Relaxed point defects in SiAl3CN3 (Cmc21)

Each is one defect in a periodic cell, named by the atoms that it adds and removes. Nearby atoms may have rearranged, and its site needn't be the most stable one. Unless it was free, the lattice is the bulk crystal's, which may come from another functional.

One interstitial Co atom (Al36C12CoN36Si12, charge +3), loosely relaxed in r2SCAN:
97
Lattice="0 0 10.0426 -9.2761 -5.3662 0 9.2761 -5.3662 0" pbc="T T T"
Al 1.542 -7.162 0.045
Al -4.634 -7.142 0.044
Al -1.503 -7.111 0.011
Al -6.193 -4.543 0.042
Al -0.058 -4.477 0.045
Al -1.538 -1.791 0.038
Al 1.506 -1.742 0.006
Co 4.633 -5.361 0.701
C -0.015 -9.9 1.807
C 3.123 -4.557 1.771
C -3.085 -4.522 1.801
N -4.58 -7.12 1.95
N -1.61 -7.133 1.935
N 4.574 -7.047 1.866
N -6.183 -4.457 1.938
N 0.024 -4.472 1.942
N 6.131 -4.497 1.871
N -1.476 -1.775 1.946
N 1.497 -1.767 1.93
N 1.59 -7.141 1.956
Al 1.534 -8.965 2.537
Al -1.537 -8.941 2.527
Si 3.017 -6.271 2.549
Si -3.089 -6.226 2.502
Al -4.63 -3.61 2.524
Al -1.537 -3.595 2.532
Al 1.539 -3.562 2.533
Si 0.008 -0.871 2.5
Al -0.013 -6.25 2.573
Al 6.251 -6.27 2.609
Al -6.183 -6.235 2.566
Al 4.639 -3.515 2.588
C -3.089 -6.202 4.322
C 3.1 -6.201 4.349
C 0.003 -0.837 4.322
N -1.497 -8.972 4.441
N -4.572 -3.585 4.437
N -1.6 -3.598 4.446
N 1.626 -3.604 4.44
N 1.489 -8.961 4.451
N -6.176 -6.264 4.452
N 0.012 -6.269 4.461
N 6.189 -6.259 4.477
N 4.589 -3.602 4.474
Si 0.009 -9.867 4.998
Al -1.544 -7.137 5.026
Al 4.647 -7.15 5.049
Si -3.078 -4.502 4.998
Si 3.097 -4.489 5.02
Al -1.529 -1.784 5.045
Al 1.55 -1.766 5.027
Al -4.63 -7.13 5.05
Al 1.549 -7.15 5.056
Al -6.187 -4.489 5.055
Al -0.003 -4.49 5.056
Al 6.198 -4.48 5.091
C 0.019 -9.893 6.822
C -3.082 -4.548 6.824
N -1.585 -7.122 6.947
N -6.183 -4.485 6.946
N -0.006 -4.466 6.946
C 3.093 -4.522 6.861
N -4.571 -7.148 6.983
N 1.644 -7.119 7.014
N 4.592 -7.139 6.998
N 6.204 -4.46 7.006
N -1.492 -1.761 6.976
N 1.482 -1.758 6.95
Al 1.564 -8.963 7.537
Al -1.494 -8.925 7.495
Si -3.075 -6.249 7.509
Si 3.126 -6.222 7.507
Al -4.632 -3.641 7.488
Al -1.553 -3.592 7.526
Al 1.513 -3.565 7.488
Al 4.644 -3.594 7.537
Si 0 -0.858 7.503
Al -6.184 -6.259 7.563
Al 0.011 -6.233 7.569
Al 6.196 -6.244 7.561
C -3.076 -6.25 9.347
C -0.033 -0.811 9.34
N -1.362 -8.896 9.421
C 3.142 -6.16 9.427
N -4.588 -3.729 9.416
N 1.494 -3.55 9.427
N 1.533 -8.969 9.473
N -6.19 -6.311 9.47
N 0.041 -6.238 9.474
N 6.131 -6.236 9.53
N 4.556 -3.676 9.545
N -1.64 -3.598 9.462
Al 4.642 -7.387 9.938
Si 0.054 -9.851 10.019
Si -3.079 -4.55 10.015
Si 2.872 -4.398 9.956
Al 6.431 -4.387 9.978

One interstitial Co atom (Al36C12CoN36Si12, charge +1, atomic moments summing to 1.9 μB), loosely relaxed in r2SCAN:
97
Lattice="0 0 10.0426 -9.2761 -5.3662 0 9.2761 -5.3662 0" pbc="T T T"
Al -4.63 -7.149 0.013
Al -1.569 -7.126 0.003
Al 1.546 -7.138 0.011
Al 4.661 -7.123 0.006
Al -0.01 -4.518 0.039
Al 6.154 -4.48 0.041
Al -1.548 -1.781 0.011
Co -7.728 -5.384 0.93
C -0.062 -9.86 1.818
C -3.095 -4.528 1.803
C 3.091 -4.536 1.801
N -4.571 -7.137 1.936
N -1.613 -7.129 1.93
N 1.602 -7.12 1.935
N 4.58 -7.13 1.931
N -0.006 -4.476 1.935
N 6.176 -4.465 1.939
N -6.163 -4.45 1.937
N -1.504 -1.772 1.937
N 1.482 -1.822 1.946
Al -1.574 -8.934 2.542
Si -3.091 -6.23 2.489
Al -0.008 -6.249 2.549
Si 3.093 -6.233 2.488
Al -4.622 -3.576 2.527
Al -1.551 -3.595 2.517
Al 1.546 -3.619 2.528
Al 4.628 -3.592 2.517
Si -0.057 -0.886 2.522
Al 1.532 -8.9 2.563
Al -6.137 -6.272 2.595
Al 6.175 -6.242 2.553
C -3.097 -6.199 4.316
C 3.091 -6.204 4.316
C -0.001 -0.833 4.335
N -0.003 -6.268 4.443
N 6.186 -6.263 4.447
N -4.581 -3.598 4.45
N -1.606 -3.598 4.441
N 4.573 -3.599 4.44
N -1.495 -8.962 4.46
N 1.485 -8.965 4.464
N -6.184 -6.262 4.472
N 1.603 -3.605 4.452
Si -0.009 -9.859 5.011
Al -4.63 -7.148 5.036
Al -1.553 -7.135 5.026
Al 1.547 -7.134 5.034
Al 4.637 -7.137 5.022
Si -3.089 -4.497 4.995
Si 3.095 -4.503 4.998
Al -1.549 -1.78 5.035
Al 1.542 -1.785 5.032
Al -6.18 -4.48 5.073
Al -0.008 -4.492 5.05
Al 6.172 -4.487 5.057
C -0.005 -9.894 6.845
C -3.082 -4.531 6.822
C 3.099 -4.541 6.824
N -1.61 -7.126 6.948
N 4.587 -7.125 6.944
N -0.006 -4.48 6.944
N 6.174 -4.468 6.948
N -4.578 -7.131 6.961
N 1.606 -7.131 6.958
N -6.177 -4.46 6.982
N -1.48 -1.763 6.97
N 1.487 -1.774 6.975
Al -1.568 -8.942 7.501
Al 1.54 -8.948 7.534
Si -3.092 -6.229 7.506
Si 3.099 -6.242 7.506
Al -4.607 -3.57 7.501
Al -1.54 -3.592 7.531
Al 1.546 -3.623 7.496
Al 4.631 -3.59 7.531
Si 0.003 -0.866 7.517
Al -0.004 -6.252 7.563
Al -6.179 -6.248 7.56
Al 6.186 -6.239 7.565
C -3.104 -6.187 9.339
C 3.104 -6.227 9.339
N -1.556 -8.934 9.427
N 1.599 -3.692 9.421
N -4.5 -3.555 9.425
C 0.011 -0.826 9.375
N 1.474 -8.957 9.474
N -6.188 -6.266 9.479
N -0.009 -6.282 9.464
N 6.198 -6.247 9.466
N -1.581 -3.601 9.463
N 4.562 -3.602 9.461
Al 1.548 -1.951 9.95
Si -0.131 -9.792 9.971
Si -3.059 -4.49 10.016
Si 3.102 -4.532 10.014
Al -6.031 -4.404 9.981

One interstitial Co atom (Al36C12CoN36Si12, charge -1), loosely relaxed in r2SCAN:
97
Lattice="0 0 10.0426 -9.2761 -5.3662 0 9.2761 -5.3662 0" pbc="T T T"
Al -6.235 -4.529 0.007
Al 0.003 -4.474 0.026
Al 6.181 -4.485 0.035
Al -1.556 -1.776 0.002
Co -7.924 -5.623 1.668
C -0.113 -9.752 1.821
C 3.121 -4.62 1.79
C -3.083 -4.529 1.801
N 2.026 -2.024 1.79
N 4.547 -7.165 1.925
N -4.456 -7.14 1.915
N -1.589 -7.096 1.927
N 1.597 -7.142 1.924
N -6.144 -4.47 1.917
N 6.153 -4.459 1.936
N 0.004 -4.445 1.931
N -1.659 -1.775 1.937
Al -1.607 -8.894 2.534
Si 3.081 -6.276 2.476
Si -3.049 -6.22 2.475
Al 0.008 -6.239 2.528
Al -4.628 -3.601 2.496
Al -1.559 -3.583 2.509
Al 1.612 -3.625 2.482
Al 4.603 -3.582 2.484
Al 1.532 -8.925 2.559
Al -6.007 -6.301 2.594
Al 6.077 -6.232 2.551
Si -0.358 -0.754 2.572
C -3.093 -6.194 4.311
C 3.072 -6.214 4.311
N -0.012 -6.258 4.431
N 6.136 -6.259 4.45
N -4.59 -3.602 4.432
N -1.625 -3.597 4.438
N 1.591 -3.61 4.426
N 4.559 -3.601 4.424
C -0.101 -0.835 4.375
N 1.462 -8.96 4.466
N -1.526 -8.945 4.462
N -6.165 -6.267 4.482
Si -0.042 -9.852 5.013
Al -4.621 -7.157 5.03
Al 4.605 -7.152 5.027
Al -1.558 -7.128 5.03
Al 1.527 -7.135 5.026
Al -6.198 -4.481 5.044
Si -3.106 -4.499 4.995
Al -0.014 -4.479 5.04
Si 3.077 -4.5 4.98
Al 1.515 -1.771 4.955
Al 6.155 -4.484 5.06
Al -1.613 -1.79 5.061
C -0.018 -9.893 6.832
C -3.108 -4.534 6.825
C 3.086 -4.535 6.811
N -4.562 -7.147 6.933
N 1.588 -7.121 6.939
N 4.563 -7.14 6.948
N -6.199 -4.454 6.929
N -0.018 -4.469 6.938
N 1.466 -1.77 6.903
N -1.606 -7.129 6.951
N 6.166 -4.474 6.955
N -1.526 -1.777 6.964
Al -1.559 -8.957 7.535
Al 1.528 -8.947 7.517
Al -6.185 -6.25 7.495
Si -3.095 -6.239 7.509
Si 3.078 -6.238 7.5
Al -4.653 -3.597 7.536
Al -1.564 -3.594 7.537
Al 1.538 -3.59 7.505
Al 4.623 -3.591 7.535
Si -0.015 -0.876 7.492
Al -0.008 -6.241 7.569
Al 6.161 -6.248 7.577
N -6.133 -6.273 9.346
C -3.08 -6.207 9.333
C 3.088 -6.219 9.322
C -0.007 -0.867 9.318
N -1.503 -8.973 9.441
N 1.472 -8.937 9.419
N 1.606 -3.636 9.414
N -0.003 -6.257 9.465
N 6.163 -6.267 9.468
N -4.59 -3.617 9.453
N -1.612 -3.602 9.46
N 4.57 -3.61 9.457
Si 0.024 -9.882 10.022
Al -1.542 -7.157 10.04
Al 4.62 -7.167 10.04
Al -4.638 -7.146 10.031
Al 1.542 -7.149 10.033
Si -3.099 -4.505 10.013
Si 3.086 -4.52 10.01
Al 1.622 -1.81 10.01

One interstitial Co atom (Al36C12CoN36Si12, atomic moments summing to 1 μB), loosely relaxed in r2SCAN:
97
Lattice="0 0 10.0426 -9.2761 -5.3662 0 9.2761 -5.3662 0" pbc="T T T"
Al -0.004 -4.487 0.021
Al 6.174 -4.486 0.035
Al -1.552 -1.775 0.005
Co -7.882 -5.654 1.563
C -0.097 -9.755 1.809
C 3.123 -4.609 1.787
C -3.098 -4.523 1.802
N 1.929 -2.031 1.773
N 4.553 -7.169 1.924
N -4.484 -7.145 1.92
N -1.599 -7.1 1.924
N 1.594 -7.124 1.921
N -6.204 -4.479 1.925
N -0.005 -4.45 1.924
N 6.167 -4.467 1.937
N -1.594 -1.749 1.946
Al -1.608 -8.89 2.537
Si 3.089 -6.268 2.476
Si -3.062 -6.22 2.478
Al -0.004 -6.233 2.529
Al 1.6 -3.651 2.489
Al -4.65 -3.606 2.501
Al -1.559 -3.578 2.512
Al 4.617 -3.595 2.49
Al 1.511 -8.888 2.563
Al -6.03 -6.33 2.617
Al 6.094 -6.241 2.553
Si -0.324 -0.721 2.615
C -3.1 -6.196 4.311
C 3.075 -6.213 4.308
N -0.014 -6.26 4.428
N -4.599 -3.606 4.43
N -1.626 -3.593 4.439
N 1.591 -3.61 4.426
N 4.562 -3.601 4.424
C -0.08 -0.828 4.391
N -1.519 -8.95 4.461
N 1.459 -8.961 4.463
N -6.178 -6.275 4.487
N 6.147 -6.264 4.45
Si -0.038 -9.842 5.032
Al -4.623 -7.159 5.038
Al 4.608 -7.153 5.025
Al -1.56 -7.127 5.027
Al 1.529 -7.129 5.026
Si -3.109 -4.498 4.992
Al -0.019 -4.482 5.037
Si 3.081 -4.504 4.981
Al 1.517 -1.784 4.989
Al -6.2 -4.483 5.052
Al 6.156 -4.487 5.06
Al -1.605 -1.791 5.069
C -0.016 -9.894 6.849
C -3.104 -4.532 6.822
C 3.092 -4.54 6.807
N -4.566 -7.143 6.941
N -1.61 -7.129 6.947
N 1.591 -7.121 6.938
N 4.57 -7.139 6.946
N -6.199 -4.454 6.938
N -0.021 -4.473 6.932
N 1.468 -1.772 6.931
N 6.168 -4.474 6.954
N -1.511 -1.77 6.979
Al -1.565 -8.951 7.529
Al 1.531 -8.939 7.516
Al -6.18 -6.245 7.505
Si -3.094 -6.235 7.507
Si 3.084 -6.241 7.495
Al -4.646 -3.592 7.527
Al -1.56 -3.595 7.538
Al 1.538 -3.61 7.487
Al 4.624 -3.592 7.532
Si -0.008 -0.873 7.515
Al -0.01 -6.244 7.562
Al 6.164 -6.246 7.578
C -3.084 -6.201 9.333
C 3.095 -6.226 9.319
N -1.51 -8.967 9.441
N 1.469 -8.93 9.422
N -6.144 -6.264 9.371
N 1.607 -3.672 9.394
N -4.585 -3.61 9.45
C 0.013 -0.853 9.36
N -0.007 -6.263 9.458
N 6.173 -6.265 9.472
N -1.611 -3.598 9.465
N 4.57 -3.606 9.456
Al 1.631 -1.879 9.938
Si -0.002 -9.839 9.995
Al 4.628 -7.162 10.038
Al -4.632 -7.144 10.031
Al -1.548 -7.147 10.037
Al 1.542 -7.137 10.03
Al -6.212 -4.493 10.024
Si -3.099 -4.501 10.013
Si 3.096 -4.532 10.003

One interstitial Co atom (Al36C12CoN36Si12, charge +2, atomic moments summing to 1 μB), loosely relaxed in r2SCAN:
97
Lattice="0 0 10.0426 -9.2761 -5.3662 0 9.2761 -5.3662 0" pbc="T T T"
Al -4.642 -7.141 0.035
Al -1.583 -7.112 0.001
Al 1.541 -7.122 0.01
Al 4.671 -7.11 0.005
Al -0.02 -4.53 0.043
Al 6.14 -4.473 0.041
Al -1.549 -1.778 0.029
Co -7.721 -5.39 0.751
C 0.02 -9.917 1.78
C -3.107 -4.539 1.805
C 3.095 -4.535 1.802
N -4.575 -7.144 1.945
N -1.604 -7.143 1.926
N 1.599 -7.123 1.933
N 4.574 -7.143 1.93
N -6.228 -4.491 1.888
N -0.008 -4.475 1.938
N 6.198 -4.477 1.939
N -1.503 -1.778 1.946
N 1.476 -1.803 1.942
Al -1.548 -8.949 2.523
Si -3.091 -6.243 2.496
Si 3.092 -6.235 2.491
Al -4.64 -3.591 2.518
Al -1.56 -3.602 2.527
Al 1.547 -3.629 2.542
Al 4.64 -3.6 2.524
Si -0.052 -0.921 2.535
Al 1.54 -8.891 2.572
Al -6.146 -6.289 2.599
Al 6.172 -6.256 2.564
Al -0.008 -6.246 2.554
C -3.095 -6.205 4.32
C 3.093 -6.203 4.314
C 0.003 -0.837 4.343
N -1.474 -8.972 4.439
N -0.002 -6.267 4.443
N -4.593 -3.607 4.439
N -1.609 -3.596 4.446
N 4.578 -3.6 4.443
N 1.49 -8.966 4.467
N -6.185 -6.262 4.473
N 6.19 -6.269 4.455
N 1.605 -3.603 4.457
Si -0.001 -9.861 5.015
Al -4.631 -7.149 5.042
Al -1.549 -7.139 5.021
Al 1.549 -7.128 5.034
Al 4.635 -7.14 5.018
Si -3.09 -4.501 4.994
Si 3.099 -4.504 5
Al -1.545 -1.782 5.05
Al 1.547 -1.788 5.043
Al -6.18 -4.484 5.084
Al -0.011 -4.492 5.054
Al 6.177 -4.489 5.052
C -3.081 -4.524 6.82
C 3.101 -4.539 6.825
C -0.003 -9.889 6.852
N -1.616 -7.124 6.946
N 4.592 -7.12 6.941
N -0.007 -4.477 6.945
N 6.174 -4.461 6.945
N -4.592 -7.121 6.975
N 1.607 -7.123 6.955
N -6.176 -4.455 6.998
N -1.462 -1.752 7.002
N 1.492 -1.772 6.99
Al -1.574 -8.934 7.494
Al 1.54 -8.931 7.52
Si -3.099 -6.222 7.503
Si 3.102 -6.239 7.501
Al -4.599 -3.56 7.495
Al -1.538 -3.591 7.537
Al 1.547 -3.631 7.492
Al 4.629 -3.585 7.53
Si 0.026 -0.856 7.518
Al -6.19 -6.24 7.571
Al -0.007 -6.249 7.557
Al 6.188 -6.23 7.565
C -3.125 -6.179 9.337
C 3.109 -6.232 9.337
N -1.574 -8.921 9.428
N 1.593 -3.719 9.419
N -4.48 -3.536 9.421
C 0.046 -0.802 9.417
N 1.459 -8.942 9.46
N -0.02 -6.284 9.46
N -6.242 -6.234 9.533
N 6.212 -6.236 9.467
N -1.577 -3.595 9.471
N 4.548 -3.589 9.464
Si -0.152 -9.751 9.946
Si -3.056 -4.485 10.017
Si 3.104 -4.542 10.016
Al -6.015 -4.348 9.955
Al 1.535 -2.017 9.986
